Relaxed structures from a DFT study of Si in place of Hf at the 180° domain wall on (110) in polar orthorhombic (Pca21) Hf0.5Zr0.5O2

They can include metastable forms and reference structures, such as a clean host or a free molecule. Learned potentials proposed many of the starting structures, and made any amorphous part.

The defect with the wall at one place (Hf35O144SiZr36), relaxed in r2SCAN+rVV10:
216
Lattice="10.1258 0 0 5.0629 7.2776 0 0.0004 -2.2373 32.5797" pbc="T T T"
O 2.265 2.009 0.034
O 7.327 2.009 0.035
Zr 7.717 3.935 0.721
Zr 12.78 3.935 0.721
Zr 2.471 0.149 0.835
Zr 7.535 0.149 0.835
O 4.633 2.897 1.023
O 9.696 2.896 1.022
O 6.36 5.626 1.012
O 11.424 5.626 1.012
O 8.902 5.661 1.107
O 13.965 5.662 1.108
O 3.811 0.578 2.451
O 8.873 0.578 2.452
O 7.046 3.275 2.522
O 12.109 3.275 2.522
O 1.269 0.607 2.631
O 6.332 0.607 2.632
Hf 5.091 6.094 2.749
Hf 10.154 6.094 2.748
Hf 5.121 2.315 2.901
Hf 10.184 2.316 2.901
O 4.486 4.254 3.397
O 9.549 4.254 3.397
O 6.98 5.752 3.757
O 12.042 5.751 3.758
Zr 2.581 0.457 4.332
Zr 7.645 0.456 4.334
Zr 7.66 3.972 4.459
Zr 12.723 3.972 4.459
O 3.862 2.124 4.625
O 8.925 2.124 4.626
O 6.379 2.252 4.717
O 11.442 2.253 4.717
O 9.496 6.653 4.659
O 14.559 6.653 4.661
O 1.897 -0.141 6.146
O 6.962 -0.142 6.148
O 3.87 4.31 6.131
O 8.932 4.311 6.13
O 6.386 4.429 6.241
O 11.448 4.429 6.242
Hf 5.122 2.594 6.388
Hf 10.185 2.595 6.388
Hf 5.121 6.106 6.519
Hf 10.186 6.107 6.512
O 4.445 0.776 6.999
O 9.51 0.776 7.003
O 6.966 2.275 7.429
O 12.029 2.277 7.43
Zr 7.655 4.245 7.971
Zr 12.722 4.246 7.974
Zr 2.594 0.485 8.096
Zr 7.662 0.485 8.102
O 8.933 5.924 8.234
O 13.996 5.922 8.241
O 4.447 3.161 8.317
O 9.504 3.158 8.315
O 6.383 6.047 8.348
O 11.447 6.047 8.348
O 3.88 0.823 9.762
O 8.941 0.813 9.776
O 6.965 3.651 9.79
O 12.034 3.666 9.793
O 1.333 0.949 9.877
O 6.401 0.935 9.879
Hf 5.141 6.383 10.048
Hf 10.191 6.388 10.02
Hf 5.135 2.611 10.153
Hf 10.197 2.623 10.154
O 9.516 4.573 10.636
O 4.459 4.568 10.652
O 7.005 6.076 11.041
O 12.035 6.072 11.073
Zr 7.689 0.739 11.618
Zr 2.596 0.761 11.607
Zr 7.66 4.268 11.725
Zr 12.726 4.284 11.739
O 8.947 2.436 11.881
O 3.873 2.453 11.881
O 4.458 -0.316 11.952
O 9.545 -0.322 11.972
O 6.4 2.519 11.983
O 11.453 2.569 11.977
O 1.869 0.203 13.405
O 8.937 4.604 13.406
O 6.376 4.726 13.434
O 13.984 4.677 13.443
O 7.019 0.124 13.467
O 11.439 4.725 13.501
Hf 5.129 2.897 13.638
Hf 10.203 2.887 13.661
Hf 5.141 -0.865 13.783
Hf 0.087 -0.866 13.887
O 4.482 1.085 14.276
O 9.508 1.068 14.323
O 6.985 2.594 14.669
O 12.077 2.6 14.652
Zr 12.722 4.522 15.227
Zr 7.632 4.577 15.193
Zr 2.561 0.736 15.371
Zr 7.649 0.799 15.371
O 1.384 -1 15.537
O 3.892 -1.049 15.484
O 4.511 3.512 15.548
O 9.527 3.446 15.602
O 6.392 -0.982 15.659
O 8.976 -1.042 15.798
O 6.389 1.24 17.006
O 11.525 1.317 16.977
O 3.911 1.213 17.065
O 7.084 3.947 17.07
O 12.159 3.897 17.062
O 8.952 1 17.191
Hf 5.05 -0.596 17.263
Hf 10.232 2.83 17.381
Hf 5.163 2.957 17.363
Si 9.372 -0.747 17.535
O 4.569 4.888 17.893
O 9.918 4.808 18.036
O 2.992 -0.843 18.144
O 7.793 -0.876 18.199
Zr 2.547 1.06 18.712
O 10.365 -0.209 18.865
Zr 7.514 1.138 18.876
Zr 7.762 4.603 18.916
Zr 12.705 4.46 18.966
O 3.851 2.759 19.087
O 8.892 2.769 19.094
O 5.564 0.083 19.153
O 11.426 2.731 19.248
O 6.353 2.847 19.215
O 6.385 5.007 20.527
O 3.116 0.393 20.602
O 8.199 0.39 20.621
O 11.423 4.973 20.569
O 8.924 5.011 20.749
O 13.973 4.998 20.709
Hf 10.122 -0.567 20.909
Hf 5.108 3.23 20.856
Hf 10.15 3.216 20.856
Hf 5.063 -0.548 20.995
O 10.75 1.339 21.417
O 5.714 1.388 21.5
O 3.218 2.876 21.837
O 8.273 2.868 21.843
Zr 7.609 4.871 22.428
Zr 12.687 4.856 22.426
Zr 2.537 1.086 22.52
Zr 7.617 1.085 22.559
O 1.273 -0.751 22.691
O 6.341 -0.753 22.718
O 10.847 3.738 22.749
O 5.77 3.785 22.748
O 3.823 -0.612 22.811
O 8.903 -0.639 22.78
O 6.354 1.433 24.227
O 11.412 1.422 24.21
O 8.331 4.256 24.226
O 13.391 4.254 24.23
O 8.9 1.543 24.321
O 3.834 1.55 24.325
Hf 5.098 -0.285 24.476
Hf 10.165 -0.294 24.454
Hf 5.103 3.219 24.608
Hf 10.168 3.217 24.608
O 5.787 5.172 25.082
O 10.842 5.17 25.083
O 3.261 -0.602 25.515
O 8.319 -0.602 25.499
Zr 2.576 1.354 26.06
Zr 7.644 1.355 26.066
Zr 7.645 4.875 26.178
Zr 12.707 4.878 26.177
O 6.368 3.039 26.323
O 11.431 3.038 26.319
O 5.795 0.278 26.405
O 10.853 0.279 26.397
O 3.854 3.157 26.428
O 8.916 3.152 26.429
O 6.38 5.213 27.845
O 11.443 5.212 27.846
O 3.29 0.764 27.891
O 8.353 0.76 27.893
O 8.927 5.345 27.93
O 13.99 5.347 27.927
Hf 5.112 3.501 28.109
Hf 10.175 3.502 28.11
Hf 5.132 -0.269 28.246
Hf 10.197 -0.269 28.241
O 5.784 1.7 28.754
O 10.847 1.7 28.751
O 8.297 3.197 29.109
O 13.359 3.199 29.109
Zr 7.662 5.147 29.671
Zr 12.726 5.148 29.67
Zr 2.633 1.378 29.82
Zr 7.696 1.377 29.822
O 1.376 -0.416 29.923
O 6.438 -0.417 29.925
O 5.71 4.15 30.028
O 10.773 4.149 30.028
O 3.926 -0.392 30.119
O 8.99 -0.393 30.118
O 3.902 1.808 31.449
O 8.966 1.807 31.45
O 8.153 4.512 31.525
O 13.216 4.513 31.525
O 6.414 1.853 31.551
O 11.477 1.854 31.55
Hf 5.262 0.052 31.729
Hf 10.326 0.051 31.727
Hf 5.066 3.531 31.857
Hf 10.129 3.531 31.857
O 0.371 -1.822 32.474
O 5.433 -1.822 32.475

The defect with the wall at one place (Hf35O144SiZr36), relaxed in r2SCAN+rVV10:
216
Lattice="10.1258 0 0 5.0629 7.2776 0 0.0004 -2.2373 32.5797" pbc="T T T"
O 2.269 2.007 0.035
O 7.332 2.007 0.035
Zr 7.721 3.929 0.725
Zr 12.784 3.929 0.726
Zr 2.464 0.143 0.833
Zr 7.527 0.143 0.832
O 4.63 2.885 1.02
O 9.693 2.885 1.02
O 6.358 5.618 1.014
O 11.421 5.618 1.014
O 8.9 5.657 1.102
O 13.963 5.657 1.102
O 3.791 0.567 2.452
O 8.854 0.566 2.451
O 7.025 3.259 2.517
O 12.088 3.259 2.518
O 1.25 0.592 2.635
O 6.313 0.592 2.634
Hf 5.072 6.078 2.746
Hf 10.135 6.079 2.747
Hf 5.096 2.299 2.898
Hf 10.159 2.298 2.898
O 4.456 4.237 3.392
O 9.519 4.237 3.392
O 6.947 5.732 3.757
O 12.01 5.733 3.758
Zr 2.548 0.436 4.336
Zr 7.611 0.437 4.335
Zr 7.622 3.952 4.453
Zr 12.684 3.952 4.454
O 3.826 2.105 4.62
O 8.889 2.105 4.62
O 6.342 2.234 4.716
O 11.404 2.234 4.717
O 9.455 6.629 4.654
O 14.518 6.63 4.653
O 1.839 -0.169 6.141
O 6.9 -0.166 6.139
O 3.816 4.284 6.126
O 8.88 4.283 6.127
O 6.33 4.402 6.242
O 11.394 4.402 6.244
Hf 5.063 2.565 6.378
Hf 10.128 2.566 6.381
Hf 5.064 6.079 6.507
Hf 10.125 6.078 6.51
O 4.377 0.745 6.992
O 9.438 0.747 6.989
O 6.889 2.245 7.435
O 11.952 2.242 7.433
Zr 7.588 4.213 7.974
Zr 12.65 4.21 7.975
Zr 2.526 0.457 8.098
Zr 7.587 0.457 8.091
O 8.863 5.887 8.225
O 13.923 5.892 8.218
O 4.353 3.11 8.3
O 9.423 3.116 8.309
O 6.312 6.026 8.35
O 11.375 6.023 8.346
O 3.785 0.756 9.764
O 8.852 0.778 9.757
O 6.872 3.642 9.782
O 11.922 3.617 9.779
O 1.243 0.902 9.902
O 6.304 0.91 9.893
Hf 5.031 6.347 10.009
Hf 10.108 6.343 10.02
Hf 5.04 2.583 10.138
Hf 10.101 2.575 10.146
O 4.33 4.532 10.593
O 9.406 4.534 10.628
O 6.828 6.03 11.106
O 11.925 6.032 11.071
Zr 2.506 0.704 11.641
Zr 7.555 0.721 11.624
Zr 12.633 4.232 11.717
Zr 7.574 4.254 11.733
O 3.789 2.356 11.819
O 9.359 -0.4 11.943
O 8.84 2.406 11.851
O 4.312 -0.406 11.954
O 11.363 2.514 12.012
O 6.298 2.571 11.977
O 3.79 4.428 13.338
O 6.745 0.216 13.406
O 8.829 4.563 13.436
O 1.799 0.106 13.497
O 11.349 4.717 13.508
Hf 10.085 2.869 13.649
O 6.291 4.714 13.568
Hf 5.056 2.795 13.656
Hf 4.989 -0.882 13.815
Hf 10.081 -0.917 13.758
O 9.389 1.075 14.2
O 4.254 1.051 14.276
O 6.874 2.549 14.725
O 11.852 2.535 14.777
O 13.71 6.173 15.121
Zr 12.638 4.509 15.193
Zr 7.533 4.505 15.252
Zr 2.407 0.736 15.435
Zr 7.634 0.71 15.359
O 8.745 6.202 15.538
O 6.232 -0.952 15.631
O 9.351 3.373 15.636
O 4.374 3.464 15.583
O 0.976 -0.862 15.86
O 8.982 0.636 17.01
O 3.798 1.151 17.024
O 6.385 1.288 17.114
O 6.938 3.959 17.101
O 12.01 3.969 17.095
O 11.346 1.21 17.239
Hf 5.053 -0.543 17.286
Hf 5.127 2.99 17.375
Hf 10.227 2.971 17.398
Si 10.347 -0.541 17.533
O 4.521 5.173 17.791
O 9.499 4.918 17.93
O 1.829 -0.878 18.287
O 6.887 -0.88 18.329
Zr 7.718 1.012 18.779
Zr 2.583 1.128 18.869
O 8.915 2.741 19.011
O 3.858 2.885 19.03
Zr 7.627 4.575 18.983
Zr 12.73 4.663 18.98
O 9.749 0.035 19.143
O 4.466 0.092 19.221
O 6.368 2.802 19.296
O 11.438 2.852 19.318
O 6.395 5 20.628
O 11.464 5.005 20.632
O 2.131 0.439 20.709
O 7.243 0.403 20.656
O 8.945 5.034 20.702
O 14.014 5.059 20.704
Hf 5.046 3.243 20.885
Hf 10.085 3.246 20.885
Hf 5.236 -0.555 20.991
Hf 10.302 -0.556 21.023
O 4.909 1.369 21.636
O 9.889 1.362 21.605
O 8.021 2.962 21.761
O 13.127 2.954 21.768
Zr 7.645 4.885 22.459
Zr 12.714 4.884 22.454
Zr 2.78 1.101 22.582
Zr 7.821 1.095 22.552
O 3.947 -0.701 22.732
O 1.4 -0.666 22.849
O 6.463 -0.669 22.837
O 9.003 -0.707 22.755
O 5.669 3.85 22.764
O 10.739 3.815 22.751
O 6.494 1.518 24.191
O 11.558 1.517 24.19
O 8.324 4.214 24.252
O 13.38 4.209 24.255
O 3.975 1.543 24.367
O 9.032 1.544 24.355
Hf 5.215 -0.247 24.479
Hf 10.269 -0.247 24.483
Hf 10.246 3.247 24.634
Hf 5.184 3.252 24.634
O 5.811 5.191 25.134
O 10.877 5.188 25.122
O 3.316 -0.587 25.48
O 8.378 -0.587 25.488
Zr 2.659 1.387 26.067
Zr 7.722 1.388 26.06
Zr 7.707 4.902 26.186
Zr 12.77 4.899 26.185
O 5.867 0.311 26.395
O 10.929 0.316 26.398
O 6.439 3.056 26.361
O 11.501 3.054 26.361
O 3.921 3.171 26.443
O 8.984 3.171 26.439
O 3.917 -1.917 27.931
O 8.979 -1.917 27.933
O 3.338 0.771 27.894
O 8.401 0.774 27.893
O 6.432 5.239 27.856
O 11.494 5.237 27.854
Hf 5.169 3.521 28.118
Hf 10.231 3.52 28.117
Hf 5.184 -0.252 28.242
Hf 10.245 -0.252 28.244
O 5.821 1.71 28.762
O 10.885 1.71 28.764
O 8.337 3.212 29.113
O 13.4 3.21 29.113
Zr 7.705 5.163 29.671
Zr 12.768 5.162 29.671
Zr 2.666 1.39 29.822
Zr 7.729 1.39 29.82
O 1.411 -0.406 29.928
O 6.474 -0.407 29.927
O 5.748 4.161 30.036
O 10.81 4.161 30.036
O 3.964 -0.385 30.115
O 9.026 -0.385 30.115
O 3.919 1.808 31.455
O 8.982 1.808 31.454
O 8.175 4.522 31.529
O 13.237 4.521 31.528
O 6.433 1.856 31.552
O 11.496 1.856 31.552
Hf 5.286 0.053 31.729
Hf 10.348 0.053 31.729
Hf 5.079 3.531 31.855
Hf 10.142 3.532 31.855
O 0.387 -1.824 32.478
O 5.451 -1.824 32.477

The defect with the wall at one place (Hf35O144SiZr36), relaxed in r2SCAN+rVV10:
216
Lattice="10.1258 0 0 5.0629 7.2776 0 0.0004 -2.2373 32.5797" pbc="T T T"
O 2.264 2.006 0.034
O 7.327 2.006 0.034
Zr 7.717 3.93 0.721
Zr 12.779 3.93 0.721
Zr 2.465 0.143 0.832
Zr 7.528 0.143 0.83
O 4.628 2.888 1.02
O 9.691 2.888 1.02
O 6.356 5.62 1.012
O 11.419 5.62 1.012
O 8.898 5.657 1.104
O 13.961 5.656 1.103
O 8.86 0.569 2.449
O 3.797 0.569 2.45
O 7.033 3.264 2.518
O 12.096 3.264 2.518
O 1.256 0.596 2.632
O 6.319 0.597 2.631
Hf 5.078 6.083 2.744
Hf 10.141 6.083 2.745
Hf 5.105 2.304 2.897
Hf 10.168 2.304 2.897
O 4.467 4.242 3.392
O 9.531 4.242 3.392
O 6.959 5.739 3.757
O 12.022 5.739 3.756
Zr 2.561 0.443 4.334
Zr 7.624 0.444 4.33
Zr 7.638 3.959 4.454
Zr 12.7 3.959 4.454
O 3.841 2.111 4.621
O 8.904 2.111 4.62
O 6.358 2.241 4.715
O 11.42 2.241 4.715
O 9.471 6.638 4.655
O 14.534 6.638 4.654
O 1.865 -0.159 6.143
O 6.925 -0.156 6.14
O 3.839 4.293 6.125
O 8.903 4.293 6.126
O 6.354 4.411 6.242
O 11.418 4.412 6.243
Hf 5.088 2.576 6.379
Hf 10.152 2.577 6.381
Hf 5.09 6.09 6.505
Hf 10.15 6.089 6.51
O 4.407 0.757 6.995
O 9.467 0.758 6.991
O 6.92 2.257 7.433
O 11.982 2.254 7.432
Zr 7.62 4.224 7.973
Zr 12.681 4.224 7.972
Zr 2.56 0.47 8.101
Zr 7.619 0.469 8.089
O 8.895 5.9 8.228
O 13.956 5.904 8.219
O 4.388 3.125 8.303
O 9.457 3.129 8.31
O 11.408 6.036 8.345
O 6.345 6.037 8.35
O 3.822 0.774 9.771
O 8.89 0.788 9.76
O 11.965 3.635 9.779
O 6.917 3.657 9.786
O 1.286 0.914 9.901
O 6.342 0.928 9.888
Hf 5.077 6.362 10.01
Hf 10.149 6.36 10.022
Hf 5.08 2.603 10.141
Hf 10.146 2.587 10.146
O 9.455 4.548 10.63
O 4.378 4.552 10.597
O 6.884 6.046 11.106
O 11.98 6.053 11.066
Zr 7.6 0.742 11.615
Zr 2.553 0.716 11.65
Zr 12.678 4.248 11.721
Zr 7.633 4.268 11.738
O 3.834 2.384 11.833
O 8.894 2.412 11.859
O 4.368 -0.381 11.958
O 9.427 -0.362 11.953
O 11.408 2.52 11.992
O 6.35 2.583 11.971
O 3.854 4.502 13.327
O 6.847 0.209 13.422
O 8.907 4.565 13.426
O 1.856 0.109 13.52
O 11.407 4.734 13.488
O 6.358 4.752 13.575
Hf 5.117 2.847 13.652
Hf 10.166 2.872 13.654
Hf 5.057 -0.878 13.818
Hf 10.128 -0.888 13.758
O 4.372 1.079 14.274
O 9.475 1.087 14.257
O 6.984 2.573 14.663
O 11.997 2.562 14.67
Zr 7.629 4.494 15.236
Zr 12.695 4.529 15.191
O 13.809 6.202 15.208
Zr 7.665 0.715 15.35
Zr 2.549 0.778 15.432
O 8.807 6.209 15.504
O 6.271 -0.962 15.627
O 4.493 3.526 15.556
O 9.448 3.383 15.653
O 1.049 -0.84 15.993
O 3.982 1.232 17.04
O 6.486 1.361 16.98
O 12.144 3.912 17.037
O 11.6 1.338 17.092
O 7.034 4.057 17.109
O 9.09 0.683 17.186
Hf 5.115 -0.608 17.358
Si 10.214 -0.595 17.393
Hf 10.311 2.854 17.409
Hf 5.197 3.005 17.358
O 4.532 5.176 17.786
O 9.896 4.777 18.069
O 7.16 -0.891 18.157
O 3.08 -0.826 18.208
Zr 2.716 1.106 18.792
Zr 7.51 1.056 18.835
O 10.776 -0.156 18.939
Zr 7.851 4.585 18.946
Zr 12.72 4.634 18.915
O 8.957 2.69 19.032
O 3.941 2.897 19.035
O 5.354 0.322 19.21
O 6.44 2.849 19.223
O 11.53 2.804 19.282
O 6.448 4.996 20.546
O 8.293 0.36 20.559
O 11.462 5.048 20.582
O 3.127 0.405 20.68
O 14.04 5.034 20.685
Hf 5.168 3.246 20.837
O 8.981 5.014 20.763
Hf 10.231 -0.557 20.927
Hf 10.227 3.23 20.856
Hf 5.091 -0.513 21.031
O 5.791 1.41 21.534
O 10.786 1.364 21.457
O 3.283 2.895 21.832
O 8.328 2.872 21.827
Zr 7.659 4.873 22.437
Zr 12.753 4.882 22.404
Zr 7.678 1.093 22.544
Zr 2.582 1.125 22.559
O 1.33 -0.738 22.707
O 6.402 -0.734 22.739
O 10.913 3.749 22.748
O 3.878 -0.6 22.83
O 8.961 -0.626 22.776
O 5.815 3.808 22.751
O 11.452 1.433 24.231
O 6.41 1.452 24.227
O 8.372 4.257 24.231
O 13.431 4.272 24.227
O 3.88 1.563 24.335
O 8.947 1.554 24.319
Hf 5.154 -0.268 24.484
Hf 10.203 -0.284 24.464
Hf 5.146 3.235 24.604
Hf 10.212 3.231 24.607
O 5.827 5.183 25.089
O 10.875 5.179 25.091
O 3.302 -0.591 25.52
O 8.357 -0.59 25.502
Zr 2.615 1.364 26.069
Zr 7.684 1.371 26.062
Zr 7.682 4.887 26.182
Zr 12.742 4.887 26.174
O 6.403 3.05 26.327
O 11.467 3.047 26.324
O 5.834 0.293 26.411
O 10.889 0.286 26.406
O 3.888 3.166 26.428
O 8.953 3.16 26.43
O 6.408 5.218 27.848
O 11.47 5.219 27.847
O 3.317 0.769 27.898
O 8.378 0.767 27.895
O 8.954 5.35 27.933
O 14.017 5.351 27.928
Hf 5.139 3.508 28.109
Hf 10.203 3.509 28.111
Hf 5.158 -0.264 28.246
Hf 10.219 -0.263 28.241
O 5.805 1.706 28.758
O 10.87 1.706 28.754
O 8.319 3.203 29.11
O 13.381 3.203 29.11
Zr 7.682 5.153 29.67
Zr 12.747 5.153 29.667
Zr 2.648 1.382 29.821
Zr 7.711 1.382 29.819
O 1.392 -0.413 29.924
O 6.455 -0.414 29.925
O 5.727 4.154 30.03
O 10.791 4.153 30.03
O 3.942 -0.392 30.119
O 9.005 -0.392 30.118
O 3.909 1.806 31.452
O 8.972 1.805 31.451
O 8.161 4.514 31.526
O 13.224 4.514 31.525
O 6.421 1.853 31.551
O 11.484 1.852 31.551
Hf 5.272 0.05 31.728
Hf 10.335 0.049 31.727
Hf 5.071 3.529 31.853
Hf 10.133 3.529 31.853
O 0.376 -1.826 32.476
O 5.439 -1.826 32.475
